Relaxed point defects in Cu4TiTe4 (I-42m)

Each is one defect in a periodic cell, named by the atoms that it adds and removes. Nearby atoms may have rearranged, and its site needn't be the most stable one. Unless it was free, the lattice is the bulk crystal's, which may come from another functional.

One interstitial Ti atom (Cu24Te24Ti7, charge +1, atomic moments summing to 0.8 μB), loosely relaxed in r2SCAN:
55
Lattice="2.9773 -8.9318 -6.0288 2.9773 8.9318 -6.0288 8.9318 -2.9773 6.0288" pbc="T T T"
Cu 5.971 0.035 -9.207
Te 4.543 -1.45 -7.573
Te 10.488 -1.408 -7.551
Te 4.566 4.579 -7.607
Te 7.427 -4.464 -7.54
Te 7.386 1.464 -7.533
Ti 3.013 -2.994 -6.057
Cu 3.019 -0.06 -6.086
Ti 3.038 3.072 -6.086
Cu 3.012 5.968 -6.056
Cu 8.926 -5.929 -6.017
Cu 5.967 -2.965 -6.026
Ti 14.864 -2.972 -6.001
Ti 8.953 -2.934 -6.032
Cu 11.912 -2.946 -6.032
Cu 8.935 0.019 -6.038
Cu 5.941 3.013 -6.042
Te 7.384 -7.379 -4.518
Te 4.532 -4.5 -4.527
Te 10.47 -4.481 -4.52
Te 7.405 -1.423 -4.515
Te 13.348 -1.418 -4.5
Te 4.479 1.441 -4.501
Te 10.456 1.463 -4.506
Te 7.39 4.538 -4.522
Te 4.511 7.415 -4.518
Cu 8.932 -8.881 -3.176
Cu 8.919 -2.969 -3.178
Cu 3.019 -2.947 -3.193
Cu 8.934 3.022 -3.183
Cu 3.044 3.095 -3.129
Cu 5.95 -5.953 -2.851
Cu 5.973 -0.007 -2.863
Cu 5.979 5.995 -2.856
Cu 11.873 -5.918 -2.847
Cu 11.914 0.031 -2.829
Te 10.371 -7.478 -1.517
Te 7.489 -4.42 -1.534
Te 4.424 -1.514 -1.532
Te 10.346 -1.533 -1.477
Te 1.555 1.564 -1.49
Te 7.468 1.583 -1.548
Te 10.376 4.441 -1.507
Cu 11.895 -8.917 0.011
Cu 8.909 -5.963 -0.021
Ti 5.95 -5.938 0.001
Cu 5.945 -2.979 -0.038
Cu 2.986 -0.01 0
Ti 5.923 0.056 -0.033
Cu 8.859 0.071 -0.038
Te 10.367 -4.45 1.493
Te 7.435 -1.524 1.501
Ti 10.408 -1.483 1.489
Te 10.349 1.563 1.52
Cu 8.938 -2.966 3.189

Te in place of one Cu atom (Cu23Te25Ti6, charge +3), loosely relaxed in r2SCAN:
54
Lattice="2.9773 -8.9318 -6.0288 2.9773 8.9318 -6.0288 8.9318 -2.9773 6.0288" pbc="T T T"
Cu 6.007 -0.023 -9.16
Te 10.466 -1.446 -7.591
Te 7.398 1.453 -7.561
Te 4.502 4.482 -7.562
Te 7.39 -4.516 -7.536
Te 4.507 -1.439 -7.53
Te 3.016 -5.978 -6.092
Cu 11.868 -3.026 -6.119
Cu 6.002 -2.927 -6.06
Cu 8.953 0.005 -6.06
Ti 8.924 -2.95 -6.039
Cu 2.99 0.02 -6.04
Cu 5.958 2.977 -6.039
Ti 8.913 2.989 -6.035
Ti 3.004 8.882 -6.049
Te 7.369 -7.401 -4.541
Te 10.451 -4.487 -4.536
Te 7.41 -1.407 -4.517
Te 4.547 1.443 -4.539
Te 10.45 1.442 -4.521
Te 7.391 4.497 -4.495
Te 4.475 7.341 -4.504
Te 13.16 -1.699 -4.364
Te 4.668 -4.255 -4.346
Cu 8.913 -8.902 -3.166
Cu 8.927 -2.955 -3.18
Cu 3.027 2.97 -3.166
Cu 8.925 2.967 -3.173
Cu 2.891 -2.937 -3.125
Cu 5.966 -5.972 -2.864
Cu 11.932 -5.899 -2.906
Cu 11.861 0 -2.852
Cu 5.961 5.92 -2.855
Cu 5.962 0.003 -2.849
Te 10.089 -7.118 -1.687
Te 1.836 1.138 -1.718
Te 7.436 -4.361 -1.524
Te 4.474 -1.58 -1.521
Te 10.343 -1.54 -1.499
Te 7.5 1.54 -1.52
Te 10.395 4.385 -1.518
Ti 11.877 -5.937 -0.025
Ti 5.978 0.019 -0.007
Cu 8.932 0.004 0.006
Ti 11.902 -0.018 0.007
Cu 11.895 2.931 0.006
Cu 5.952 2.968 -0.004
Cu 8.81 -5.841 0.068
Cu 5.953 -2.967 0.074
Cu 3.05 -0.154 0.084
Te 10.379 -4.394 1.477
Te 7.492 -1.494 1.556
Te 10.375 1.499 1.556
Cu 8.895 -3.035 3.129

Te in place of one Cu atom (Cu23Te25Ti6, charge +1), loosely relaxed in r2SCAN:
54
Lattice="2.9773 -8.9318 -6.0288 2.9773 8.9318 -6.0288 8.9318 -2.9773 6.0288" pbc="T T T"
Ti 5.98 -0.041 -11.878
Te 6.674 -0.84 -9.409
Te 10.392 -1.388 -7.577
Te 4.508 4.352 -7.631
Te 7.329 -4.447 -7.531
Te 4.326 -1.41 -7.394
Te 7.407 1.562 -7.406
Cu 8.909 -5.905 -6.055
Cu 11.838 -2.949 -6.086
Cu 5.87 -2.96 -5.974
Ti 8.9 -2.934 -6.037
Cu 8.926 0.06 -5.981
Cu 5.944 3.03 -5.905
Te 5.037 6.945 -5.445
Te 13.225 -1.401 -4.622
Te 7.387 -7.361 -4.526
Te 4.479 -4.562 -4.489
Te 10.435 -4.478 -4.527
Te 7.386 -1.426 -4.511
Te 10.499 1.417 -4.452
Te 4.467 1.49 -4.427
Te 7.455 4.499 -4.399
Cu 8.905 -8.913 -3.17
Cu 8.916 -2.956 -3.165
Cu 2.991 -3.008 -3.114
Cu 2.935 3.04 -3.131
Cu 8.995 2.956 -3.111
Cu 6.082 0.111 -2.903
Cu 5.596 6.289 -2.859
Cu 5.95 -5.929 -2.804
Cu 11.832 -5.908 -2.826
Cu 11.893 -0.171 -2.842
Te 4.586 -1.495 -1.655
Te 10.328 -7.477 -1.517
Te 7.514 -4.408 -1.497
Te 1.456 1.584 -1.506
Te 7.525 1.593 -1.47
Te 10.339 4.481 -1.489
Te 10.306 -1.548 -1.432
Cu 3.153 0.182 -0.249
Cu 11.802 2.86 -0.201
Cu 11.839 -8.941 -0.002
Cu 8.914 -5.969 0.037
Cu 5.943 -2.982 0.014
Ti 5.991 0.024 0.018
Ti 11.873 -0.006 0.046
Ti 11.82 -6.017 0.083
Ti 6.035 -5.898 0.094
Cu 8.913 0.034 0.053
Cu 11.799 -2.931 0.16
Te 7.467 -1.526 1.538
Te 10.356 1.594 1.533
Te 10.331 -4.464 1.625
Cu 8.912 -2.962 3.231

Te in place of one Cu atom (Cu23Te25Ti6, charge +2, atomic moments summing to 0.8 μB), loosely relaxed in r2SCAN:
54
Lattice="2.9773 -8.9318 -6.0288 2.9773 8.9318 -6.0288 8.9318 -2.9773 6.0288" pbc="T T T"
Cu 5.946 -0.003 -9.154
Te 10.439 -1.428 -7.566
Te 7.36 -4.507 -7.522
Te 4.498 -1.453 -7.537
Te 7.39 1.456 -7.549
Te 4.463 4.533 -7.534
Te 3.517 -6.082 -6.712
Ti 2.991 -8.774 -6.051
Cu 5.967 3.026 -6.068
Cu 8.914 -5.956 -6.028
Ti 8.895 -2.952 -6.026
Cu 11.844 -2.975 -6.045
Cu 5.954 -2.946 -6.006
Cu 2.99 0.021 -6.04
Cu 8.926 0.01 -6.023
Ti 8.898 2.993 -6.012
Te 4.571 1.466 -4.573
Te 7.363 -7.395 -4.524
Te 10.418 -4.483 -4.519
Te 7.387 -1.409 -4.501
Te 10.414 1.443 -4.465
Te 7.375 4.534 -4.486
Te 4.427 7.394 -4.499
Te 4.553 -4.332 -4.363
Te 13.194 -1.615 -4.379
Cu 8.897 -8.909 -3.168
Cu 8.908 -2.948 -3.161
Cu 3.016 2.98 -3.174
Cu 2.86 -2.932 -3.117
Cu 8.907 3.015 -3.147
Cu 11.842 -5.896 -2.859
Cu 5.948 -5.954 -2.846
Cu 5.951 0.013 -2.832
Cu 11.903 -0.01 -2.841
Cu 5.912 5.961 -2.842
Te 2.03 0.849 -1.89
Te 10.148 -7.272 -1.556
Te 7.459 -4.394 -1.51
Te 4.525 -1.642 -1.499
Te 10.346 -1.524 -1.489
Te 7.494 1.552 -1.507
Te 10.365 4.454 -1.468
Ti 11.9 -5.937 -0.006
Ti 5.977 0.022 0.002
Cu 8.931 0.017 0.02
Ti 11.883 0.012 0.025
Cu 11.863 2.988 0.022
Cu 8.776 -5.912 0.068
Cu 6.011 -2.996 0.091
Cu 3.108 -0.223 0.149
Te 10.345 -4.42 1.432
Te 7.501 -1.489 1.566
Te 10.355 1.538 1.568
Cu 8.873 -3.085 3.094

Te in place of one Ti atom (Cu24Te25Ti5, charge -2), loosely relaxed in r2SCAN:
54
Lattice="2.9773 -8.9318 -6.0288 2.9773 8.9318 -6.0288 8.9318 -2.9773 6.0288" pbc="T T T"
Cu 6.057 0.175 -9.234
Te 4.559 -1.417 -7.576
Te 10.479 -1.433 -7.575
Te 7.425 1.486 -7.557
Te 7.399 -4.536 -7.54
Te 4.549 4.525 -7.549
Cu 3.03 -5.867 -6.06
Cu 5.981 -2.955 -6.054
Ti 3.009 -2.945 -6.056
Cu 3.019 0.009 -6.053
Cu 8.951 0.009 -6.08
Ti 8.94 -2.984 -6.048
Ti 2.995 2.981 -6.018
Cu 5.948 2.967 -6.042
Cu 11.797 -2.776 -5.91
Te 14.111 -3.806 -5.404
Te 10.468 1.433 -4.577
Te 7.379 4.495 -4.554
Te 7.436 -7.356 -4.509
Te 4.548 -4.461 -4.531
Te 10.453 -4.501 -4.513
Te 7.42 -1.416 -4.539
Te 4.522 1.446 -4.508
Te 13.34 -1.108 -4.441
Te 4.828 7.441 -4.395
Cu 8.811 2.842 -3.269
Cu 8.965 -8.888 -3.178
Cu 3.006 -2.944 -3.187
Cu 8.935 -2.945 -3.183
Cu 2.856 2.793 -3.112
Cu 5.98 -5.911 -2.88
Cu 11.939 -5.928 -2.866
Cu 5.961 -0.023 -2.862
Cu 11.866 0.067 -2.79
Cu 5.999 5.881 -2.814
Te 10.314 4.341 -1.932
Te 10.405 -7.455 -1.539
Te 7.512 -4.392 -1.519
Te 4.427 -1.527 -1.518
Te 10.376 -1.529 -1.506
Te 7.492 1.511 -1.525
Te 1.505 1.496 -1.447
Ti 5.973 -5.927 -0.019
Cu 8.959 -5.936 -0.019
Cu 5.956 -2.967 -0.006
Cu 3.059 0.048 -0.004
Ti 5.954 0.01 -0.007
Cu 8.935 -0.013 -0.002
Cu 11.912 2.783 -0.013
Cu 5.97 2.982 -0.014
Te 10.415 -4.403 1.487
Te 7.479 -1.515 1.503
Te 10.374 1.452 1.565
Cu 8.981 -2.943 3.135

Te in place of one Ti atom (Cu24Te25Ti5, charge -4), loosely relaxed in r2SCAN:
54
Lattice="2.9773 -8.9318 -6.0288 2.9773 8.9318 -6.0288 8.9318 -2.9773 6.0288" pbc="T T T"
Te 5.837 -0.825 -10.763
Cu 5.32 0.653 -8.788
Te 10.483 -1.461 -7.564
Te 7.428 1.405 -7.635
Te 4.438 4.538 -7.571
Te 7.378 -4.516 -7.525
Te 4.475 -1.414 -7.427
Cu 11.949 -2.973 -6.055
Cu 8.954 -0.016 -6.084
Cu 5.919 2.95 -6.144
Cu 5.963 -2.976 -5.997
Ti 8.967 -2.984 -6.038
Te 5.287 6.973 -4.929
Te 13.092 -1.1 -4.669
Te 7.47 -7.356 -4.563
Te 7.406 4.423 -4.606
Te 4.495 -4.501 -4.52
Te 10.529 -4.474 -4.52
Te 7.438 -1.428 -4.537
Te 10.426 1.422 -4.55
Te 4.512 1.488 -4.504
Cu 8.957 2.993 -3.272
Cu 8.93 -8.913 -3.186
Cu 2.963 -2.982 -3.158
Cu 8.962 -2.964 -3.189
Cu 2.834 2.819 -3.108
Cu 5.983 -5.954 -2.924
Cu 6.065 0.078 -2.924
Cu 11.923 -5.904 -2.82
Cu 11.901 -0.089 -2.755
Cu 5.857 6.023 -2.736
Te 4.575 -1.517 -1.682
Te 10.222 4.413 -1.691
Te 10.375 -7.458 -1.557
Te 7.52 -4.438 -1.561
Te 10.329 -1.571 -1.46
Te 7.555 1.56 -1.519
Te 1.503 1.495 -1.44
Cu 3.204 0.095 -0.163
Ti 5.95 -5.987 -0.066
Cu 11.593 2.859 -0.146
Cu 11.926 -8.864 -0.049
Cu 8.917 -5.978 -0.005
Ti 11.854 -5.944 0.04
Cu 5.973 -2.994 -0.049
Ti 6.003 -0.006 -0.045
Cu 8.912 -0.038 0.037
Ti 11.889 0.042 0.014
Cu 6.023 3.019 -0.015
Cu 11.852 -2.959 0.107
Te 7.458 -1.561 1.525
Te 10.316 -4.443 1.568
Te 10.323 1.467 1.581
Cu 8.91 -2.982 3.263

Te in place of one Ti atom (Cu24Te25Ti5, charge -1, atomic moments summing to 0.7 μB), relaxed in r2SCAN:
54
Lattice="2.9773 -8.9318 -6.0288 2.9773 8.9318 -6.0288 8.9318 -2.9773 6.0288" pbc="T T T"
Te 10.437 -1.438 -7.553
Te 7.388 1.429 -7.556
Te 7.396 -4.503 -7.497
Te 4.512 4.479 -7.541
Te 4.549 -1.408 -7.36
Cu 3.067 -5.856 -6.105
Cu 11.861 -2.987 -6.102
Ti 2.96 -2.968 -5.974
Ti 8.927 -2.963 -6.002
Cu 8.921 0.006 -6.03
Ti 2.987 2.961 -5.993
Cu 5.961 2.96 -6.031
Ti 8.915 2.96 -6.02
Cu 5.989 -2.979 -5.947
Cu 2.943 0 -5.928
Cu 3.766 -8.1 -5.159
Te 13.923 -3.928 -4.703
Te 13.195 -1.112 -4.687
Te 4.824 7.277 -4.647
Te 7.428 -7.391 -4.489
Te 4.522 -4.489 -4.473
Te 10.424 -4.525 -4.487
Te 7.429 -1.427 -4.466
Te 10.453 1.439 -4.509
Te 4.521 1.46 -4.481
Te 7.393 4.487 -4.496
Cu 8.888 2.924 -3.158
Cu 8.953 -8.923 -3.139
Cu 2.967 -2.979 -3.135
Cu 8.938 -2.971 -3.127
Cu 2.989 2.961 -3.11
Cu 5.959 -0.009 -2.852
Cu 5.953 -5.972 -2.847
Cu 11.989 -5.887 -2.783
Cu 11.911 -0.054 -2.786
Cu 5.938 5.947 -2.807
Te 1.541 1.547 -1.556
Te 10.324 4.378 -1.648
Te 10.396 -7.434 -1.545
Te 7.481 -4.431 -1.501
Te 10.369 -1.559 -1.456
Te 4.444 -1.539 -1.535
Te 7.485 1.5 -1.49
Cu 3.052 0.083 -0.071
Cu 8.925 -5.963 0.007
Cu 5.944 -2.987 0.009
Ti 5.951 -0.022 0.02
Cu 8.917 -0.031 0.033
Cu 11.896 2.931 -0.047
Cu 5.954 2.965 -0.001
Te 7.47 -1.553 1.544
Te 10.336 -4.444 1.571
Te 10.374 1.477 1.558
Cu 8.922 -2.977 3.247

Te in place of one Ti atom (Cu24Te25Ti5, charge -3, atomic moments summing to 0.7 μB), loosely relaxed in r2SCAN:
54
Lattice="2.9773 -8.9318 -6.0288 2.9773 8.9318 -6.0288 8.9318 -2.9773 6.0288" pbc="T T T"
Te 5.624 -0.577 -10.812
Cu 5.093 0.906 -8.716
Te 10.459 -1.494 -7.611
Te 7.411 1.385 -7.627
Te 4.502 4.47 -7.577
Te 7.368 -4.546 -7.503
Te 4.525 -1.406 -7.427
Cu 3.047 -5.829 -6.157
Cu 11.959 -3.011 -6.102
Cu 8.967 -0.028 -6.094
Cu 5.949 2.92 -6.084
Cu 5.985 -2.977 -5.98
Ti 8.959 -2.997 -6.043
Ti 2.985 2.988 -6.016
Cu 2.941 0.008 -5.934
Te 5.056 7.005 -4.857
Te 13.04 -0.989 -4.821
Te 7.42 -7.413 -4.554
Te 10.431 1.433 -4.554
Te 7.416 4.445 -4.562
Te 4.504 -4.504 -4.531
Te 10.517 -4.495 -4.531
Te 7.453 -1.428 -4.523
Te 4.508 1.468 -4.483
Cu 8.933 -8.928 -3.189
Cu 2.974 -2.988 -3.168
Cu 8.963 -2.984 -3.182
Cu 8.954 2.973 -3.227
Cu 2.838 2.842 -3.116
Cu 5.951 -5.97 -2.914
Cu 6.039 0.032 -2.898
Cu 11.986 -5.876 -2.837
Cu 5.849 5.945 -2.775
Cu 12.016 -0.22 -2.72
Te 10.325 4.35 -1.659
Te 10.398 -7.417 -1.618
Te 7.496 -4.453 -1.557
Te 4.54 -1.545 -1.637
Te 1.517 1.488 -1.461
Te 7.531 1.541 -1.515
Te 10.328 -1.58 -1.446
Ti 5.939 -5.991 -0.055
Cu 3.138 0.024 -0.14
Cu 11.876 2.955 -0.062
Cu 8.926 -5.986 -0.025
Ti 11.874 -5.939 0.02
Cu 5.971 -3 -0.029
Ti 5.994 -0.025 -0.036
Cu 8.932 -0.001 0.036
Cu 5.987 2.977 0
Te 7.483 -1.558 1.52
Te 10.394 1.519 1.537
Te 10.328 -4.456 1.553
Cu 8.927 -2.985 3.243

Cu in place of one Te atom (Cu25Te23Ti6, charge +1), relaxed in r2SCAN:
54
Lattice="2.9773 -8.9318 -6.0288 2.9773 8.9318 -6.0288 8.9318 -2.9773 6.0288" pbc="T T T"
Cu 5.854 -0.11 -9.255
Te 10.462 -1.432 -7.56
Te 4.537 4.5 -7.566
Te 7.405 -4.517 -7.543
Te 4.557 -1.426 -7.506
Cu 7.364 1.391 -7.467
Cu 5.984 2.981 -6.08
Ti 8.894 2.959 -6.055
Cu 3.002 -5.954 -6.046
Cu 8.922 -5.957 -6.012
Ti 2.99 -2.975 -6.022
Cu 5.965 -3.01 -6.005
Ti 8.926 -2.971 -6.04
Cu 11.914 -2.961 -6.019
Cu 2.979 0.004 -6.023
Cu 8.945 0.002 -6.043
Cu 3 5.95 -6.028
Te 4.576 1.443 -4.571
Te 7.367 -7.391 -4.486
Te 4.501 -4.524 -4.491
Te 10.461 -4.486 -4.514
Te 7.395 -1.408 -4.541
Te 13.38 -1.422 -4.49
Te 10.456 1.477 -4.541
Te 7.409 4.504 -4.531
Te 4.53 7.417 -4.5
Cu 8.945 -8.914 -3.182
Cu 2.976 -2.953 -3.182
Cu 8.914 -2.96 -3.173
Cu 3.04 2.98 -3.209
Cu 8.92 2.982 -3.167
Cu 11.945 -5.918 -2.857
Cu 11.878 0.021 -2.865
Cu 5.979 5.921 -2.863
Cu 5.835 -6.069 -2.76
Cu 5.958 0.002 -2.837
Te 10.407 -7.475 -1.536
Te 7.441 -4.456 -1.543
Te 4.42 -1.527 -1.516
Te 10.371 -1.538 -1.518
Te 1.561 1.54 -1.546
Te 7.488 1.537 -1.502
Te 10.387 4.431 -1.497
Cu 8.939 -5.948 -0.047
Cu 5.958 -2.978 -0.01
Ti 0.03 0.028 -0.012
Cu 2.98 0.009 -0.005
Ti 5.939 0.006 0.012
Cu 8.938 0 -0.002
Ti 11.912 -0.009 -0.022
Te 10.363 -4.418 1.496
Te 7.489 -1.536 1.502
Te 10.398 1.529 1.515
Cu 8.936 -2.979 3.179

Cu in place of one Te atom (Cu25Te23Ti6, charge -1, atomic moments summing to 1.5 μB), loosely relaxed in r2SCAN:
54
Lattice="2.9773 -8.9318 -6.0288 2.9773 8.9318 -6.0288 8.9318 -2.9773 6.0288" pbc="T T T"
Cu 5.87 -0.089 -9.245
Te 10.449 -1.409 -7.554
Cu 7.323 1.39 -7.582
Te 7.402 -4.513 -7.532
Te 4.549 -1.422 -7.505
Te 4.555 4.469 -7.55
Cu 8.873 0.093 -6.122
Ti 8.789 2.85 -6.131
Cu 6.057 2.926 -6.094
Cu 2.999 -5.95 -6.041
Cu 8.931 -5.959 -6.017
Ti 2.995 -2.972 -6.013
Cu 5.97 -2.995 -6.001
Cu 11.914 -2.952 -6.03
Ti 8.936 -2.949 -6.038
Cu 2.973 0.006 -6.014
Ti 2.993 2.967 -6.039
Cu 3.01 5.947 -6.035
Te 7.41 -1.389 -4.559
Te 4.573 1.446 -4.562
Te 7.379 -7.391 -4.489
Te 4.51 -4.521 -4.494
Te 10.467 -4.486 -4.518
Te 13.379 -1.424 -4.493
Te 10.477 1.441 -4.511
Te 7.404 4.532 -4.49
Te 4.528 7.417 -4.503
Cu 8.942 -8.915 -3.176
Cu 2.975 -2.964 -3.172
Cu 8.871 -2.989 -3.192
Cu 3.031 2.976 -3.205
Cu 8.962 3.004 -3.191
Cu 5.982 5.919 -2.851
Cu 5.85 -6.048 -2.758
Cu 11.934 -5.919 -2.842
Cu 5.966 -0.005 -2.842
Cu 11.863 0.022 -2.849
Te 10.394 -7.464 -1.513
Te 7.479 -4.433 -1.539
Te 4.436 -1.535 -1.508
Te 10.366 -1.543 -1.508
Te 1.564 1.54 -1.534
Te 7.498 1.537 -1.511
Te 10.39 4.43 -1.496
Cu 8.915 -5.948 0.003
Cu 5.969 -3.001 0.003
Ti 0.024 0.022 -0.007
Cu 2.991 0.002 -0.004
Ti 5.954 0.013 0.009
Cu 8.935 0 0.006
Te 10.373 -4.421 1.515
Te 7.485 -1.532 1.513
Te 10.395 1.535 1.519
Cu 8.936 -2.975 3.181

Cu in place of one Te atom (Cu25Te23Ti6, charge -3), loosely relaxed in r2SCAN:
54
Lattice="2.9773 -8.9318 -6.0288 2.9773 8.9318 -6.0288 8.9318 -2.9773 6.0288" pbc="T T T"
Cu 7.032 1.079 -9.697
Te 7.378 -4.539 -7.531
Te 4.509 -1.446 -7.513
Te 10.411 -1.424 -7.482
Te 4.531 4.444 -7.492
Cu 7.275 1.266 -7.324
Cu 6.047 2.908 -6.065
Cu 2.972 -5.995 -6
Cu 5.94 -3.002 -6.015
Ti 8.916 -3.003 -5.989
Cu 11.905 -2.975 -6.005
Ti 14.868 -2.998 -6.015
Cu 8.86 0.054 -6.002
Ti 8.697 2.729 -6.035
Te 4.541 1.432 -4.571
Te 7.397 -7.417 -4.473
Te 4.487 -4.514 -4.488
Te 10.459 -4.538 -4.49
Te 7.384 -1.454 -4.517
Te 13.428 -1.494 -4.414
Te 10.489 1.435 -4.433
Te 7.399 4.529 -4.444
Te 4.466 7.465 -4.431
Cu 2.905 -3.012 -3.157
Cu 2.973 2.934 -3.208
Cu 8.953 3 -3.162
Cu 8.902 -8.975 -3.138
Cu 8.8 -3.108 -3.148
Cu 5.909 -0.042 -2.861
Cu 11.904 -5.967 -2.804
Cu 11.885 -0.028 -2.818
Cu 5.953 5.935 -2.824
Cu 5.602 -6.215 -2.722
Te 7.318 -4.581 -1.563
Te 10.354 -7.513 -1.491
Te 4.377 -1.556 -1.506
Te 10.323 -1.575 -1.506
Te 1.537 1.527 -1.52
Te 7.461 1.489 -1.525
Te 10.348 4.408 -1.504
Cu 8.855 -5.987 -0.005
Ti 11.891 -5.964 0.017
Cu 5.923 -3.031 -0.007
Cu 11.88 -2.993 0.01
Cu 2.948 -0.001 0.034
Ti 5.924 -0.02 0.007
Cu 8.895 -0.032 0.02
Ti 11.865 -0.019 0.023
Cu 5.95 2.945 0.013
Cu 11.904 2.973 0.006
Te 10.319 -4.445 1.508
Te 7.443 -1.571 1.521
Te 10.338 1.529 1.535
Cu 8.919 -2.987 3.195

Cu in place of one Te atom (Cu25Te23Ti6, charge -2, atomic moments summing to 0.8 μB), loosely relaxed in r2SCAN:
54
Lattice="2.9773 -8.9318 -6.0288 2.9773 8.9318 -6.0288 8.9318 -2.9773 6.0288" pbc="T T T"
Cu 7.054 1.098 -9.734
Te 7.382 -4.528 -7.533
Te 4.503 -1.451 -7.521
Te 10.39 -1.389 -7.48
Te 4.566 4.416 -7.472
Cu 7.284 1.33 -7.361
Ti 8.736 2.792 -6.053
Cu 2.968 -5.995 -6.004
Cu 5.923 -3.013 -6.023
Ti 8.895 -2.978 -5.995
Cu 11.892 -2.956 -6.011
Cu 2.997 5.938 -6.018
Cu 8.795 0.048 -5.944
Cu 6.014 2.844 -5.943
Te 7.402 -7.406 -4.491
Te 4.488 -4.524 -4.487
Te 10.452 -4.516 -4.503
Te 7.341 -1.482 -4.489
Te 4.48 1.378 -4.515
Te 13.43 -1.494 -4.419
Te 10.466 1.419 -4.447
Te 7.384 4.531 -4.446
Te 4.466 7.476 -4.436
Cu 2.968 2.952 -3.187
Cu 8.938 2.993 -3.169
Cu 8.909 -8.964 -3.15
Cu 8.82 -3.08 -3.147
Cu 2.922 -3.018 -3.148
Cu 5.69 -6.224 -2.781
Cu 11.908 -5.962 -2.827
Cu 5.91 -0.052 -2.83
Cu 11.904 -0.02 -2.823
Cu 5.947 5.954 -2.826
Te 7.352 -4.563 -1.582
Te 10.36 -7.509 -1.505
Te 4.372 -1.563 -1.486
Te 10.336 -1.571 -1.513
Te 1.525 1.527 -1.529
Te 7.465 1.491 -1.52
Te 10.349 4.402 -1.487
Cu 8.852 -5.998 -0.007
Ti 11.887 -5.976 0.015
Cu 5.932 -3.043 -0.012
Cu 11.85 -3.027 0.004
Ti 11.884 -0.051 0.026
Cu 2.942 0.01 0.027
Ti 5.924 -0.022 0.01
Cu 8.909 -0.034 0.012
Cu 5.956 2.961 0.001
Ti 11.892 5.941 0.002
Te 10.313 -4.473 1.523
Te 7.449 -1.573 1.513
Te 10.358 1.523 1.521
Cu 8.913 -2.998 3.191

Cu in place of one Ti atom (Cu25Te24Ti5, charge -3), relaxed in r2SCAN:
54
Lattice="2.9773 -8.9318 -6.0288 2.9773 8.9318 -6.0288 8.9318 -2.9773 6.0288" pbc="T T T"
Cu 5.944 0.003 -9.358
Te 4.521 -1.442 -7.559
Te 7.391 1.422 -7.559
Te 7.405 -4.51 -7.537
Te 10.484 -1.472 -7.538
Te 4.5 4.513 -7.548
Cu 5.951 2.967 -6.052
Cu 2.981 -5.979 -6.027
Cu 5.949 -2.982 -6.03
Ti 8.949 -2.984 -6.034
Cu 11.977 -2.979 -6.031
Cu 14.867 -2.981 -6.02
Cu 2.98 -0.008 -6.031
Cu 8.946 -0.009 -6.047
Ti 2.981 2.998 -6.032
Ti 8.911 2.964 -6.027
Cu 2.984 5.986 -6.034
Te 7.4 -7.411 -4.513
Te 4.5 -4.506 -4.515
Te 10.485 -4.498 -4.521
Te 7.401 -1.443 -4.518
Te 13.32 -1.388 -4.511
Te 4.513 1.448 -4.521
Te 10.45 1.442 -4.53
Te 7.381 4.497 -4.523
Te 4.551 7.372 -4.516
Cu 8.925 -8.93 -3.162
Cu 2.97 -2.969 -3.172
Cu 8.935 -2.975 -3.176
Cu 2.934 2.934 -3.18
Cu 8.953 3.01 -3.174
Cu 5.953 -5.969 -2.852
Cu 11.914 -5.965 -2.854
Cu 5.901 6.007 -2.85
Cu 5.953 -0.013 -2.849
Cu 11.941 -0.044 -2.847
Te 10.389 -7.49 -1.508
Te 7.484 -4.427 -1.519
Te 4.411 -1.529 -1.505
Te 10.369 -1.531 -1.503
Te 7.493 1.516 -1.517
Te 1.578 1.582 -1.503
Te 10.341 4.37 -1.528
Cu 8.935 -5.96 0
Ti 11.908 -5.936 -0.001
Cu 5.946 -2.979 0.005
Cu 2.948 0.005 0.004
Ti 5.957 -0.009 0.004
Cu 8.933 -0.007 0.022
Cu 5.958 2.973 0.006
Te 10.365 -4.409 1.528
Te 7.486 -1.542 1.536
Te 10.393 1.543 1.509
Cu 8.943 -2.978 3.349

Ti in place of one Te atom (Cu24Te23Ti7, charge +2, atomic moments summing to 1.6 μB), loosely relaxed in r2SCAN:
54
Lattice="2.9773 -8.9318 -6.0288 2.9773 8.9318 -6.0288 8.9318 -2.9773 6.0288" pbc="T T T"
Cu 6.113 0.155 -9.168
Cu 7.638 1.643 -7.831
Te 4.531 -1.426 -7.699
Te 7.45 -4.451 -7.566
Te 10.517 -1.373 -7.567
Te 4.602 4.535 -7.598
Ti 6.244 0.285 -6.341
Cu 8.908 0.162 -6.184
Cu 6.143 2.95 -6.201
Cu 3.081 -5.894 -6.112
Cu 5.989 -2.874 -6.071
Ti 9.002 -2.931 -6.102
Cu 3.081 0.054 -6.092
Cu 11.992 -2.902 -6.018
Cu 3.086 6.016 -6.04
Te 4.556 -4.435 -4.569
Te 10.492 -4.44 -4.563
Te 10.516 1.499 -4.562
Te 7.433 -7.366 -4.522
Te 7.476 -1.402 -4.495
Te 13.486 -1.351 -4.525
Te 4.564 1.533 -4.525
Te 7.445 4.558 -4.543
Te 4.594 7.502 -4.508
Cu 8.995 -8.902 -3.228
Cu 3.018 -2.884 -3.244
Cu 8.981 3.027 -3.183
Cu 2.998 3.098 -3.158
Cu 8.946 -3.064 -3.082
Cu 11.894 -5.978 -3.003
Cu 5.994 0.05 -2.86
Cu 11.952 0.046 -2.917
Cu 6.028 5.989 -2.895
Te 7.349 -4.546 -1.657
Te 10.418 -7.448 -1.568
Te 4.449 -1.492 -1.563
Te 10.414 -1.495 -1.564
Te 1.606 1.564 -1.591
Te 7.538 1.584 -1.537
Te 10.445 4.48 -1.517
Cu 8.932 -5.884 -0.107
Cu 5.998 -2.973 -0.093
Ti 11.94 0.063 -0.104
Ti 5.957 -5.937 0.008
Ti 11.916 -5.928 -0.028
Ti 5.979 0.036 -0.029
Cu 8.962 0.016 -0.037
Ti 0.09 0.07 -0.044
Cu 3.04 0.064 -0.041
Cu 5.976 3.002 -0.013
Te 10.4 -4.352 1.422
Te 7.518 -1.529 1.448
Te 10.439 1.567 1.436
Cu 8.974 -2.938 3.124
